Relaxed structures from a DFT study of an adlayer of (CH3)3CN on Si-terminated NbSi2(10-12)

They can include metastable forms and reference structures, such as a clean host or a free molecule. Learned potentials proposed many of the starting structures, and made any amorphous part.

A slab (C32H72N8Nb36Si80), relaxed in rev-vdW-DF2 with the first 60 atoms held:
228
Lattice="14.3393 0 0 -1.4309 14.2677 0 0 0 27.5" pbc="T T F"
Si 10.837 1.617 6
Si 6.56 2.243 6.037
Si -0.275 5.184 6
Si 9.787 5.81 6.037
Si 2.952 8.751 6
Si 13.014 9.377 6.037
Si 6.179 12.318 6
Si 1.902 12.944 6.037
Si 13.782 0.504 6.487
Si 2.67 4.071 6.487
Si 5.897 7.638 6.487
Si 9.124 11.205 6.487
Nb 8.364 0.541 6.881
Si 4.105 1.081 6.863
Nb 11.592 4.108 6.881
Si 7.332 4.648 6.863
Nb 0.479 7.675 6.881
Si 10.559 8.215 6.863
Nb 3.706 11.241 6.881
Si -0.553 11.782 6.863
Nb 0.284 2.986 7.313
Nb 3.511 6.553 7.313
Nb 6.738 10.12 7.313
Nb 9.965 13.687 7.313
Nb 1.702 0.082 7.744
Nb 4.929 3.648 7.744
Nb 8.156 7.215 7.744
Nb 11.384 10.782 7.744
Si 9.119 3.031 7.763
Si 12.346 6.598 7.763
Si 1.234 10.165 7.763
Si 4.461 13.732 7.763
Si 12.238 1.901 8.138
Si 1.126 5.468 8.138
Si 4.353 9.035 8.138
Si 7.58 12.602 8.138
Si 6.803 2.023 8.588
Si 2.526 2.649 8.626
Si 10.03 5.59 8.588
Si 5.753 6.216 8.626
Si 13.257 9.157 8.588
Si 8.981 9.783 8.626
Si 2.145 12.724 8.588
Si 12.208 13.35 8.626
Si 9.748 0.911 9.076
Si 12.975 4.478 9.076
Si 1.863 8.045 9.076
Si 5.09 11.611 9.076
Nb 4.331 0.947 9.47
Si 0.071 1.487 9.451
Nb 7.558 4.514 9.47
Si 3.298 5.054 9.451
Nb 10.785 8.081 9.47
Si 6.525 8.621 9.451
Nb -0.327 11.648 9.47
Si 9.753 12.188 9.451
Nb 10.589 3.393 9.901
Nb -0.523 6.959 9.901
Nb 2.704 10.526 9.901
Nb 5.931 14.093 9.901
Nb 12.01 0.502 10.333
Si 5.08 3.421 10.295
Nb 0.891 4.083 10.314
Si 8.306 6.993 10.3
Nb 4.125 7.636 10.333
Si 11.534 10.555 10.295
Nb 7.345 11.217 10.314
Si 0.421 14.127 10.3
Si 8.219 2.299 10.704
Si 11.445 5.864 10.735
Si 0.334 9.433 10.704
Si 3.559 12.998 10.735
Si 2.729 2.406 11.223
Si 12.846 3.117 11.225
Si 5.969 5.961 11.223
Si 1.729 6.688 11.226
Si 9.184 9.54 11.223
Si 4.961 10.251 11.225
Si 12.423 13.095 11.223
Si 8.183 13.822 11.226
Si 9.012 4.888 11.628
Si 1.126 12.022 11.628
Si 5.749 1.3 11.685
Si 12.203 8.434 11.685
Nb 0.294 1.337 12.028
Nb 3.514 4.924 12.035
Nb 6.748 8.471 12.028
Nb 9.968 12.057 12.035
Si 10.476 1.921 12.153
Si 13.696 5.5 12.165
Si 2.591 9.054 12.153
Si 5.811 12.633 12.165
Nb 6.628 3.733 12.347
Nb 13.082 10.867 12.347
Nb 3.378 0.182 12.37
Nb 9.832 7.316 12.37
Si 1.175 3.658 12.876
Si 7.629 10.792 12.876
Si 12.329 0.033 12.953
Nb 8.026 0.917 13.001
Si 4.444 7.167 12.953
Nb 0.141 8.051 13.001
Nb 11.287 4.453 13.053
Nb 3.402 11.586 13.053
Si 4.274 2.686 13.154
Si 7.516 6.185 13.173
Si 10.728 9.82 13.154
Si -0.369 13.319 13.173
Si 12.656 2.274 13.486
Si 1.601 5.938 13.535
Si 4.771 9.408 13.486
Si 8.055 13.072 13.535
Si 8.797 3.54 13.652
Si 0.912 10.674 13.652
Si 5.462 0.037 13.831
Si 11.916 7.171 13.831
N 4.092 1.359 14.33
N 7.477 4.772 14.292
N 10.546 8.493 14.33
N -0.408 11.906 14.292
N 12.271 3.458 14.662
N 1.095 7.127 14.66
N 4.386 10.592 14.662
N 7.549 14.261 14.66
H 1.399 1.461 14.957
H 7.853 8.595 14.957
H 5.789 2.96 15.29
H 2.719 3.532 15.299
H 5.051 5.385 15.296
H 8.547 7.004 15.339
H 12.243 10.094 15.289
H 9.173 10.666 15.299
H 11.505 12.519 15.296
H 0.662 14.138 15.339
H 0.534 3.678 15.399
H 6.988 10.812 15.399
H 10.72 1.791 15.524
H -0.302 5.253 15.494
H 2.835 8.925 15.524
H 6.153 12.386 15.494
C 2.041 0.914 15.662
C 3.435 1.513 15.693
C 7.046 4.671 15.732
C 8.495 8.048 15.663
C 9.889 8.647 15.693
C -0.839 11.804 15.732
H 6.186 6.67 15.775
H 12.64 13.804 15.775
H 7.38 2.523 15.878
H -0.505 9.657 15.878
H 13.764 1.598 15.958
H 9.142 2.434 15.962
C 6.572 3.249 15.997
C 12.817 3.547 16.038
C -0.186 4.274 15.975
C 5.886 5.631 15.969
H 3.392 6.537 16.009
H 5.879 8.731 15.958
H 1.257 9.568 15.962
C 13.026 10.383 15.997
C 4.931 10.681 16.038
C 6.268 11.407 15.975
C 12.34 12.765 15.969
H 9.846 13.671 16.009
C 9.289 0.261 16.085
C 3.253 2.984 16.09
C 1.404 7.395 16.085
C 9.707 10.118 16.09
C 9.875 1.66 16.209
H 9.181 4.947 16.175
C 1.99 8.794 16.208
H 1.296 12.079 16.175
H 4.188 3.508 16.292
H 10.642 10.642 16.292
H 7.125 0.356 16.358
H 13.579 7.49 16.358
H 11.738 5.343 16.491
H 2.126 5.372 16.468
H 3.853 12.477 16.491
H 8.58 12.506 16.468
C 13.117 2.164 16.642
C 2.464 6.409 16.583
H 10.717 6.84 16.554
C 5.232 9.298 16.642
C 8.918 13.543 16.583
H 2.832 13.974 16.554
H 1.589 0.957 16.666
C 8.219 4.965 16.707
H 8.043 8.091 16.666
C 0.334 12.099 16.707
C 4.249 0.783 16.76
H 5.281 1.147 16.811
H 12.226 1.565 16.845
C 10.703 7.917 16.76
H 11.735 8.281 16.811
H 4.341 8.699 16.845
C 11.869 4.346 16.928
C 3.984 11.48 16.928
C 8.02 0.193 16.972
H 2.638 3.03 17.003
H 6.195 3.17 17.029
H 10.888 3.866 17.011
H 0.217 4.402 16.991
H 5.537 5.565 17.013
C 0.135 7.326 16.972
H 9.092 10.164 17.003
H 12.649 10.304 17.029
H 3.003 11 17.011
H 6.672 11.535 16.991
H 11.991 12.699 17.013
H 10.2 1.831 17.246
H 8.12 5.94 17.198
H 2.315 8.966 17.246
H 0.235 13.074 17.197
H 8.263 4.203 17.499
H 0.026 6.36 17.475
H 0.377 11.337 17.5
H 6.48 13.494 17.475
H 13.666 2.29 17.59
H 2.687 6.582 17.649
H 5.781 9.424 17.59
H 9.141 13.716 17.649
H 3.784 0.927 17.748
H 10.238 8.061 17.748
H 8.055 0.97 17.751
H 0.17 8.104 17.751
H 12.292 4.464 17.939
H 4.407 11.598 17.939

A slab (C32H72N8Nb36Si80), relaxed in rev-vdW-DF2 with the first 60 atoms held:
228
Lattice="14.3393 0 0 -1.4309 14.2677 0 0 0 27.5" pbc="T T F"
Si 10.837 1.617 6
Si 6.56 2.243 6.037
Si -0.275 5.184 6
Si 9.787 5.81 6.037
Si 2.952 8.751 6
Si 13.014 9.377 6.037
Si 6.179 12.318 6
Si 1.902 12.944 6.037
Si 13.782 0.504 6.487
Si 2.67 4.071 6.487
Si 5.897 7.638 6.487
Si 9.124 11.205 6.487
Nb 8.364 0.541 6.881
Si 4.105 1.081 6.863
Nb 11.592 4.108 6.881
Si 7.332 4.648 6.863
Nb 0.479 7.675 6.881
Si 10.559 8.215 6.863
Nb 3.706 11.241 6.881
Si -0.553 11.782 6.863
Nb 0.284 2.986 7.313
Nb 3.511 6.553 7.313
Nb 6.738 10.12 7.313
Nb 9.965 13.687 7.313
Nb 1.702 0.082 7.744
Nb 4.929 3.648 7.744
Nb 8.156 7.215 7.744
Nb 11.384 10.782 7.744
Si 9.119 3.031 7.763
Si 12.346 6.598 7.763
Si 1.234 10.165 7.763
Si 4.461 13.732 7.763
Si 12.238 1.901 8.138
Si 1.126 5.468 8.138
Si 4.353 9.035 8.138
Si 7.58 12.602 8.138
Si 6.803 2.023 8.588
Si 2.526 2.649 8.626
Si 10.03 5.59 8.588
Si 5.753 6.216 8.626
Si 13.257 9.157 8.588
Si 8.981 9.783 8.626
Si 2.145 12.724 8.588
Si 12.208 13.35 8.626
Si 9.748 0.911 9.076
Si 12.975 4.478 9.076
Si 1.863 8.045 9.076
Si 5.09 11.611 9.076
Nb 4.331 0.947 9.47
Si 0.071 1.487 9.451
Nb 7.558 4.514 9.47
Si 3.298 5.054 9.451
Nb 10.785 8.081 9.47
Si 6.525 8.621 9.451
Nb -0.327 11.648 9.47
Si 9.753 12.188 9.451
Nb 10.589 3.393 9.901
Nb -0.523 6.959 9.901
Nb 2.704 10.526 9.901
Nb 5.931 14.093 9.901
Nb 12.003 0.516 10.315
Si 5.079 3.426 10.3
Nb 0.899 4.069 10.334
Si 8.307 6.988 10.294
Nb 4.118 7.65 10.315
Si 11.533 10.56 10.3
Nb 7.353 11.203 10.334
Si 0.422 14.122 10.294
Si 8.217 2.297 10.735
Si 11.446 5.866 10.703
Si 0.332 9.43 10.735
Si 3.561 13 10.703
Si 2.742 2.393 11.223
Si 12.842 3.12 11.226
Si 5.957 5.971 11.222
Si 1.735 6.684 11.225
Si 9.196 9.527 11.223
Si 4.957 10.254 11.226
Si 12.411 13.105 11.222
Si 8.189 13.818 11.225
Si 5.785 1.321 11.628
Si 12.239 8.455 11.628
Si 8.975 4.866 11.686
Si 1.09 12 11.686
Nb 0.287 1.356 12.036
Nb 3.522 4.903 12.028
Nb 6.741 8.489 12.036
Nb 9.976 12.037 12.028
Si 10.47 1.932 12.165
Si 13.704 5.488 12.153
Si 2.585 9.066 12.165
Si 5.819 12.622 12.153
Nb 3.401 0.165 12.346
Nb 9.855 7.299 12.346
Nb 6.605 3.748 12.369
Nb 13.059 10.882 12.369
Si 12.291 0.088 12.876
Si 4.406 7.222 12.876
Si 1.22 3.597 12.957
Nb 11.254 4.483 12.999
Si 7.674 10.732 12.956
Nb 3.369 11.617 12.999
Nb 8.062 0.886 13.055
Nb 0.176 8.019 13.055
Si 4.287 2.615 13.176
Si 7.498 6.251 13.155
Si 10.742 9.75 13.175
Si -0.387 13.385 13.155
Si 12.713 2.37 13.533
Si 1.544 5.841 13.484
Si 4.828 9.504 13.533
Si 7.999 12.975 13.484
Si 12.026 7.106 13.65
Si 4.141 14.239 13.649
Si 8.69 3.6 13.829
Si 0.805 10.734 13.829
N 4.246 1.2 14.292
N 7.316 4.921 14.329
N 10.701 8.334 14.292
N -0.57 12.055 14.329
N 12.211 3.561 14.658
N 1.165 7.025 14.664
N 4.325 10.695 14.658
N 7.62 14.159 14.664
H 4.623 5.061 14.946
H 11.077 12.199 14.944
H 1.809 1.779 15.3
H 5.285 3.454 15.321
H 9.027 6.498 15.28
H 6.002 7.113 15.316
H 8.263 8.915 15.3
H 11.735 10.591 15.319
H 1.141 13.631 15.279
H 12.461 14.249 15.318
H 11.664 0.075 15.399
H 3.779 7.21 15.399
H 10.846 1.659 15.49
H -0.385 5.356 15.526
H 2.959 8.793 15.492
H 6.069 12.49 15.526
C 11.704 11.635 15.649
C 3.813 1.084 15.73
C 5.252 4.498 15.651
C 6.658 5.07 15.692
C 10.267 8.221 15.73
C 13.111 12.203 15.692
H 2.931 3.073 15.788
H 9.386 10.209 15.786
H 2.742 13.207 15.848
H 2.616 5.13 15.934
H 10.627 6.076 15.853
H 9.068 12.264 15.936
C 10.95 0.68 15.973
C 2.642 2.029 15.974
H 0.173 2.975 16.006
H 12.376 6.001 15.962
C 9.811 6.791 15.986
C 1.719 7.103 16.039
C 3.064 7.814 15.974
C 9.097 9.166 15.973
H 6.627 10.109 16.006
H 4.491 13.135 15.962
C 1.926 13.922 15.984
C 8.173 14.238 16.039
C 12.522 3.827 16.083
C 6.503 6.538 16.109
C 4.636 10.961 16.083
C 12.959 13.672 16.111
H 5.947 1.277 16.199
C 13.108 5.226 16.209
H 12.401 8.414 16.199
C 5.222 12.361 16.208
H 7.447 7.033 16.342
H -0.436 14.163 16.348
H 10.36 3.942 16.36
H 2.475 11.074 16.36
H 8.571 1.787 16.524
H 13.248 1.804 16.461
H 7.449 3.234 16.522
H 0.686 8.92 16.529
H 5.363 8.938 16.461
H -0.441 10.365 16.517
C 13.584 2.842 16.579
C 2.005 5.713 16.637
C 5.699 9.976 16.579
C 8.459 12.849 16.638
C 4.979 1.386 16.707
C 7.456 4.307 16.748
H 4.798 4.543 16.653
C 11.433 8.523 16.707
C -0.432 11.437 16.746
H 11.249 11.68 16.651
H 8.495 4.651 16.805
H 0.607 11.78 16.806
C 8.673 0.777 16.938
H 1.107 5.138 16.871
C 0.787 7.908 16.939
H 7.56 12.275 16.874
H 7.679 0.321 17.007
H 11.355 0.807 16.989
H 2.295 1.951 17.017
C 11.254 3.754 16.97
H 5.869 6.585 17.009
H 9.443 6.696 17.019
H -0.207 7.453 17.006
H 3.468 7.941 16.99
H 8.749 9.09 17.017
C 3.368 10.888 16.97
H 12.323 13.718 17.009
H 1.56 13.825 17.017
H 4.924 2.397 17.124
H 11.379 9.535 17.123
H 13.43 5.397 17.247
H 5.545 12.532 17.247
H 11.133 2.779 17.451
H 3.249 9.913 17.453
H 4.961 0.681 17.552
H 13.805 3.013 17.645
H 2.588 5.828 17.566
H 11.415 7.82 17.553
H 5.92 10.147 17.645
H 9.042 12.964 17.567
H 6.993 4.443 17.738
H -0.897 11.571 17.737
H 11.299 4.515 17.765
H 3.413 11.65 17.764
H 9.092 0.86 17.953
H 1.206 7.988 17.955

A slab (C32H72N8Nb36Si80), relaxed in rev-vdW-DF2 with the first 60 atoms held:
228
Lattice="14.3393 0 0 -1.4309 14.2677 0 0 0 27.5" pbc="T T F"
Si 10.837 1.617 6
Si 6.56 2.243 6.037
Si -0.275 5.184 6
Si 9.787 5.81 6.037
Si 2.952 8.751 6
Si 13.014 9.377 6.037
Si 6.179 12.318 6
Si 1.902 12.944 6.037
Si 13.782 0.504 6.487
Si 2.67 4.071 6.487
Si 5.897 7.638 6.487
Si 9.124 11.205 6.487
Nb 8.364 0.541 6.881
Si 4.105 1.081 6.863
Nb 11.592 4.108 6.881
Si 7.332 4.648 6.863
Nb 0.479 7.675 6.881
Si 10.559 8.215 6.863
Nb 3.706 11.241 6.881
Si -0.553 11.782 6.863
Nb 0.284 2.986 7.313
Nb 3.511 6.553 7.313
Nb 6.738 10.12 7.313
Nb 9.965 13.687 7.313
Nb 1.702 0.082 7.744
Nb 4.929 3.648 7.744
Nb 8.156 7.215 7.744
Nb 11.384 10.782 7.744
Si 9.119 3.031 7.763
Si 12.346 6.598 7.763
Si 1.234 10.165 7.763
Si 4.461 13.732 7.763
Si 12.238 1.901 8.138
Si 1.126 5.468 8.138
Si 4.353 9.035 8.138
Si 7.58 12.602 8.138
Si 6.803 2.023 8.588
Si 2.526 2.649 8.626
Si 10.03 5.59 8.588
Si 5.753 6.216 8.626
Si 13.257 9.157 8.588
Si 8.981 9.783 8.626
Si 2.145 12.724 8.588
Si 12.208 13.35 8.626
Si 9.748 0.911 9.076
Si 12.975 4.478 9.076
Si 1.863 8.045 9.076
Si 5.09 11.611 9.076
Nb 4.331 0.947 9.47
Si 0.071 1.487 9.451
Nb 7.558 4.514 9.47
Si 3.298 5.054 9.451
Nb 10.785 8.081 9.47
Si 6.525 8.621 9.451
Nb -0.327 11.648 9.47
Si 9.753 12.188 9.451
Nb 10.589 3.393 9.901
Nb -0.523 6.959 9.901
Nb 2.704 10.526 9.901
Nb 5.931 14.093 9.901
Si 5.073 3.426 10.311
Nb 0.882 4.066 10.345
Si 8.312 7.002 10.311
Si 11.527 10.56 10.311
Nb 7.336 11.2 10.345
Si 0.427 14.135 10.311
Nb 11.989 0.497 10.356
Nb 4.104 7.63 10.356
Si 8.218 2.288 10.708
Si 11.44 5.844 10.715
Si 0.332 9.422 10.708
Si 3.555 12.978 10.715
Si 12.84 3.042 11.15
Si 1.726 6.615 11.15
Si 8.18 13.749 11.149
Si 2.721 2.432 11.22
Si 5.949 6 11.202
Si 9.175 9.566 11.22
Si 4.955 10.176 11.15
Si 12.403 13.133 11.202
Si 5.763 1.29 11.631
Si 8.966 4.876 11.643
Si 12.217 8.424 11.631
Si 1.081 12.01 11.643
Nb 0.309 1.37 12.068
Nb 3.538 4.949 12.052
Nb 6.763 8.504 12.068
Nb 9.992 12.083 12.052
Si 10.314 1.976 12.18
Si 13.564 5.513 12.151
Si 2.429 9.11 12.181
Si 5.679 12.646 12.151
Nb 3.378 0.212 12.368
Nb 6.595 3.787 12.358
Nb 9.832 7.346 12.368
Nb 13.05 10.921 12.358
Si 12.31 0.513 12.935
Si 1.222 4.098 12.914
Si 4.424 7.647 12.935
Si 7.677 11.232 12.914
Nb 7.884 0.902 12.985
Nb 11.112 4.474 12.993
Nb -0.001 8.036 12.985
Nb 3.227 11.608 12.993
Si 4.298 2.64 13.078
Si 7.437 6.199 13.108
Si 10.753 9.773 13.078
Si -0.449 13.333 13.109
Si 12.983 2.824 13.57
Si 1.809 6.363 13.561
Si 5.098 9.958 13.57
Si 8.264 13.497 13.56
Si 8.79 3.318 13.683
Si 12.083 6.816 13.68
Si 0.905 10.452 13.683
Si 4.199 13.95 13.681
N 0.443 2.855 13.955
N 3.541 6.535 14.047
N 6.898 9.989 13.955
N 9.994 13.669 14.048
N 6.75 0.49 14.717
N 9.824 4.253 14.696
N 13.202 7.623 14.717
N 1.939 11.386 14.696
H 2.858 3.561 15.025
H 9.313 10.695 15.025
H 2.756 1.799 15.073
H 9.211 8.934 15.075
H 5.92 6.389 15.184
H 12.372 13.518 15.188
H 9.141 6.79 15.259
H 1.25 13.922 15.264
H 0.834 0.578 15.442
H 12.092 1.639 15.424
C 0.859 2.731 15.424
H 7.291 7.713 15.446
H 4.206 8.772 15.424
C 7.314 9.866 15.424
C 2.373 2.72 15.534
C 8.828 9.855 15.535
H 5.094 4.896 15.619
C 3.792 6.599 15.562
H 11.542 12.029 15.625
C 10.244 13.735 15.562
H 5.941 2.799 15.737
H 0.252 4.823 15.655
H 7.449 5.117 15.739
H 10.83 6.59 15.736
H 12.403 9.936 15.736
H 6.706 11.958 15.653
H -0.438 12.242 15.742
H 2.941 13.725 15.735
H 10.449 1.219 15.811
C 5.146 5.974 15.836
H 2.565 8.348 15.816
C 11.596 13.107 15.839
H 8.528 2.018 15.919
H 0.649 9.145 15.915
C 11.487 0.924 15.994
C 0.44 1.408 16.039
C 9.57 4.832 16.038
C 9.807 6.339 16.014
C 3.604 8.055 15.995
C 6.896 8.543 16.04
C 1.685 11.964 16.04
C 1.919 13.472 16.016
H 13.702 1.312 16.132
H 1.752 5.97 16.071
H 5.818 8.447 16.13
H 8.201 13.116 16.071
C 6.73 0.815 16.161
H 4.701 1.601 16.163
C 0.181 3.868 16.192
C 13.185 7.95 16.161
H 11.159 8.742 16.166
C 6.635 11.003 16.191
H 13.45 3.642 16.31
H 5.565 10.777 16.309
C 5.716 1.946 16.394
H 2.995 4.747 16.411
C 2.784 5.814 16.404
H 12.588 5.853 16.418
C 12.175 9.084 16.395
H 9.438 11.885 16.406
H 4.686 12.99 16.415
C 9.232 12.952 16.403
C 8.113 4.672 16.488
C 0.229 11.8 16.491
H 8.792 0.405 16.596
C 8.118 1.263 16.599
H 2.67 2.717 16.594
H 7.824 3.63 16.625
H 0.906 7.528 16.59
C 0.237 8.391 16.596
H 9.125 9.854 16.595
H -0.056 10.757 16.629
H 11.524 4.132 16.703
H 3.64 11.264 16.701
H 5.443 6.11 16.888
H 11.893 13.245 16.891
C 12.832 6.717 17.043
H 9.586 6.789 16.995
C 4.951 13.848 17.041
H 1.701 13.92 16.999
H 11.707 1.049 17.066
H 0.869 1.334 17.052
C 10.487 4.141 17.061
H 3.827 8.18 17.067
H 7.322 8.472 17.054
C 2.604 11.273 17.061
H 10.172 3.101 17.214
H 0.616 3.985 17.197
H 2.29 10.232 17.214
H 7.07 11.121 17.196
H 5.74 2.286 17.444
H 7.957 5.193 17.447
H 2.852 6.17 17.444
H 12.202 9.425 17.444
H 0.073 12.322 17.45
H 9.304 13.305 17.444
H 8.091 1.667 17.625
H 0.215 8.793 17.622
H 13.686 6.428 17.675
H 11.981 6.913 17.708
H 5.812 13.547 17.655
H 4.113 14.048 17.722
H 10.453 4.66 18.033
H 2.572 11.791 18.033

A slab (C36H81N9Nb36Si80), relaxed in rev-vdW-DF2 with the first 60 atoms held:
242
Lattice="14.3393 0 0 -1.4309 14.2677 0 0 0 27.5" pbc="T T F"
Si 10.837 1.617 6
Si 6.56 2.243 6.037
Si -0.275 5.184 6
Si 9.787 5.81 6.037
Si 2.952 8.751 6
Si 13.014 9.377 6.037
Si 6.179 12.318 6
Si 1.902 12.944 6.037
Si 13.782 0.504 6.487
Si 2.67 4.071 6.487
Si 5.897 7.638 6.487
Si 9.124 11.205 6.487
Nb 8.364 0.541 6.881
Si 4.105 1.081 6.863
Nb 11.592 4.108 6.881
Si 7.332 4.648 6.863
Nb 0.479 7.675 6.881
Si 10.559 8.215 6.863
Nb 3.706 11.241 6.881
Si -0.553 11.782 6.863
Nb 0.284 2.986 7.313
Nb 3.511 6.553 7.313
Nb 6.738 10.12 7.313
Nb 9.965 13.687 7.313
Nb 1.702 0.082 7.744
Nb 4.929 3.648 7.744
Nb 8.156 7.215 7.744
Nb 11.384 10.782 7.744
Si 9.119 3.031 7.763
Si 12.346 6.598 7.763
Si 1.234 10.165 7.763
Si 4.461 13.732 7.763
Si 12.238 1.901 8.138
Si 1.126 5.468 8.138
Si 4.353 9.035 8.138
Si 7.58 12.602 8.138
Si 6.803 2.023 8.588
Si 2.526 2.649 8.626
Si 10.03 5.59 8.588
Si 5.753 6.216 8.626
Si 13.257 9.157 8.588
Si 8.981 9.783 8.626
Si 2.145 12.724 8.588
Si 12.208 13.35 8.626
Si 9.748 0.911 9.076
Si 12.975 4.478 9.076
Si 1.863 8.045 9.076
Si 5.09 11.611 9.076
Nb 4.331 0.947 9.47
Si 0.071 1.487 9.451
Nb 7.558 4.514 9.47
Si 3.298 5.054 9.451
Nb 10.785 8.081 9.47
Si 6.525 8.621 9.451
Nb -0.327 11.648 9.47
Si 9.753 12.188 9.451
Nb 10.589 3.393 9.901
Nb -0.523 6.959 9.901
Nb 2.704 10.526 9.901
Nb 5.931 14.093 9.901
Nb 11.979 0.487 10.313
Si 5.071 3.444 10.299
Nb 0.885 4.084 10.343
Si 8.295 7.01 10.306
Nb 4.123 7.636 10.318
Si 0.429 14.131 10.303
Si 11.515 10.568 10.353
Nb 7.34 11.191 10.356
Si 8.231 2.285 10.703
Si 11.413 5.849 10.713
Si 0.348 9.393 10.722
Si 3.555 12.984 10.696
Si 4.957 10.188 11.131
Si 8.183 13.728 11.145
Si 2.703 2.487 11.186
Si 12.847 3.039 11.198
Si 1.727 6.635 11.192
Si 12.396 13.149 11.248
Si 5.962 6.009 11.263
Si 9.193 9.572 11.301
Si 5.774 1.28 11.623
Si 8.999 4.87 11.643
Si 12.243 8.446 11.639
Si 1.124 12.001 11.646
Nb 3.564 4.971 11.975
Si 13.566 5.524 12.043
Nb 6.725 8.484 12.025
Nb 0.35 1.335 12.098
Si 10.379 1.948 12.146
Si 2.505 9.051 12.119
Nb 9.973 12.049 12.1
Si 5.647 12.613 12.163
Nb 6.636 3.758 12.346
Nb 9.825 7.308 12.33
Nb 3.303 0.281 12.363
Nb 13.101 10.887 12.403
Si 12.318 0.561 12.866
Nb 0.153 7.907 12.885
Nb 7.887 0.978 13.012
Si 4.309 2.723 12.977
Nb 11.262 4.405 12.999
Si 4.245 7.449 12.976
Si 7.571 11.193 12.996
Nb 3.233 11.577 12.982
Si 1.226 4.772 13.099
Si 7.551 6.188 13.142
Si -0.359 13.242 13.179
Si 10.937 9.676 13.325
Si 4.941 9.755 13.494
Si 13.62 3.255 13.553
Si 8.219 13.507 13.556
Si 8.806 3.525 13.711
Si 12.026 7.114 13.666
Si 0.992 10.291 13.715
Si 4.113 14.031 13.654
N 1.609 0.526 13.849
N 10.014 13.589 13.862
N 6.693 9.948 13.989
N 7.487 4.792 14.279
H 8.625 8.258 14.344
N 6.704 0.55 14.701
N 12.335 3.677 14.654
Si 1.954 6.894 14.659
N 11.359 8.513 14.675
N 2.093 11.107 14.787
H 12.023 12.241 14.859
H 2.54 2.941 14.96
H 6.364 7.354 15.042
H 12.423 13.95 14.996
H 3.827 1.685 15.105
H 9.188 9.764 15.104
C 8.507 8.913 15.222
C 1.785 0.924 15.302
H 14.094 1.742 15.271
H 5.024 4.081 15.278
H 5.124 5.84 15.302
C 7.089 9.376 15.339
C 10.369 13.519 15.326
H -0.508 5.708 15.425
C 11.824 13.147 15.433
H 12.168 1.381 15.452
C 2.844 2.011 15.47
H 12.852 10.555 15.546
H 9.457 11.56 15.514
H 1.692 13.527 15.55
H 11.075 5.926 15.601
H 6.359 12.617 15.576
H 6.858 2.609 15.699
C 7.023 4.76 15.704
H -0.577 8.036 15.693
C 6.197 8.204 15.709
H 5.134 8.449 15.669
H 4.609 12.45 15.69
H 10.511 0.915 15.805
C 5.511 4.931 15.782
H 3.311 8.916 15.796
C 11.555 0.613 15.936
H 4.353 10.373 15.893
C 0.534 1.482 15.998
H 0.201 4.212 16.029
C 12.389 4.202 16.049
H 8.15 6.623 15.999
H 11.155 10.832 16.002
C 9.48 12.519 16.043
C 0.813 13.957 16.046
C 6.833 0.168 16.139
H 8.757 1.184 16.06
H 10.273 4.448 16.124
H 8.8 8.354 16.103
C 11.753 8.788 16.112
H 8.456 12.91 16.098
H 0.034 13.181 16.062
C 13.719 4.922 16.182
N 2.108 6.687 16.241
C 12.052 10.262 16.241
C 2.282 10.758 16.24
C 5.483 12.919 16.163
H 8.415 3.23 16.309
C 7.33 3.402 16.288
C 11.16 5.075 16.289
H 0.964 9.039 16.289
C 3.494 9.856 16.334
H 7.556 11.263 16.354
H 4.689 0.294 16.492
H 2.951 2.234 16.542
C 12.988 7.978 16.47
C 7.022 10.335 16.532
H 12.134 13.002 16.479
H 0.787 2.39 16.556
C 7.811 5.762 16.574
H 12.72 6.933 16.609
H 0.173 10.619 16.628
H 0.105 0.771 16.714
H 6.421 7.908 16.739
C 8.131 0.681 16.804
H 5.209 4.928 16.836
C 1.073 10.013 16.774
H 5.994 10.558 16.824
H 3.106 12.723 16.828
C 5.618 0.643 16.949
H 3.208 4.367 16.939
H 11.786 0.587 17.01
H 5.564 1.735 17.01
H 8.701 5.278 16.991
H 10.247 7.477 17.081
H 9.831 12.355 17.074
H 1.063 14.221 17.084
H 13.083 2.416 17.179
H 11.319 2.697 17.239
C 12.304 3.178 17.202
H -0.499 5.366 17.176
C 10.73 8.449 17.23
C 2.509 11.915 17.233
H 5.582 12.55 17.194
H 7.277 14.116 17.229
H 6.969 3.365 17.328
H 11.142 5.447 17.325
H 4.554 6.836 17.281
H 12.356 10.516 17.27
H 7.203 6.11 17.421
H 13.412 8.342 17.416
H 9.968 9.228 17.353
H 3.729 9.615 17.379
H 7.5 9.83 17.388
H 7.933 1.38 17.625
H 1.549 4.311 17.567
C 2.448 6.302 17.587
H 1.56 12.319 17.598
C 2.536 4.767 17.705
H 1.189 9.839 17.857
H 5.672 0.243 17.975
H 12.428 3.746 18.138
C 3.792 6.909 18.059
H 3.042 11.514 18.109
H 11.287 8.397 18.179
H 3.667 7.966 18.322
H 0.399 6.377 18.404
C 1.391 6.8 18.6
H 1.312 7.894 18.566
H 2.912 4.472 18.699
H 4.15 6.383 18.959
H 1.692 6.508 19.618
